Relaxed crystal structures

PtBi2 (I4/mmm), relaxed in PBE:
{"group": "I4/mmm", "cell": {"a": 3.448, "c": 13}, "sites": [["Pt", "2a", 0, 0, 0], ["Bi", "4e", 0, 0, 0.3661]]}

PtPb2 (I4/mmm), relaxed in PBE:
{"group": "I4/mmm", "cell": {"a": 3.451, "c": 13.096}, "sites": [["Pt", "2a", 0, 0, 0], ["Pb", "4e", 0, 0, 0.3685]]}

IrPb2 (I4/mmm), relaxed in PBE:
{"group": "I4/mmm", "cell": {"a": 3.335, "c": 13.496}, "sites": [["Ir", "2a", 0, 0, 0], ["Pb", "4e", 0, 0, 0.369]]}

LaI2 (I4/mmm), relaxed in PBE:
{"group": "I4/mmm", "cell": {"a": 3.951, "c": 15.951}, "sites": [["La", "2a", 0, 0, 0], ["I", "4e", 0, 0, 0.3809]]}

LaBr2 (I4/mmm), relaxed in PBE:
{"group": "I4/mmm", "cell": {"a": 3.733, "c": 14.867}, "sites": [["La", "2a", 0, 0, 0], ["Br", "4e", 0, 0, 0.3823]]}

LaCl2 (I4/mmm), relaxed in PBE:
{"group": "I4/mmm", "cell": {"a": 3.599, "c": 13.792}, "sites": [["La", "2a", 0, 0, 0], ["Cl", "4e", 0, 0, 0.3824]]}

Mg2Ir (I4/mmm), relaxed in PBE:
{"group": "I4/mmm", "cell": {"a": 3.237, "c": 9.694}, "sites": [["Ir", "2a", 0, 0, 0], ["Mg", "4e", 0, 0, 0.3528]]}

YCl2 (I4/mmm), relaxed in PBE:
{"group": "I4/mmm", "cell": {"a": 3.389, "c": 14.104}, "sites": [["Y", "2a", 0, 0, 0], ["Cl", "4e", 0, 0, 0.3884]]}
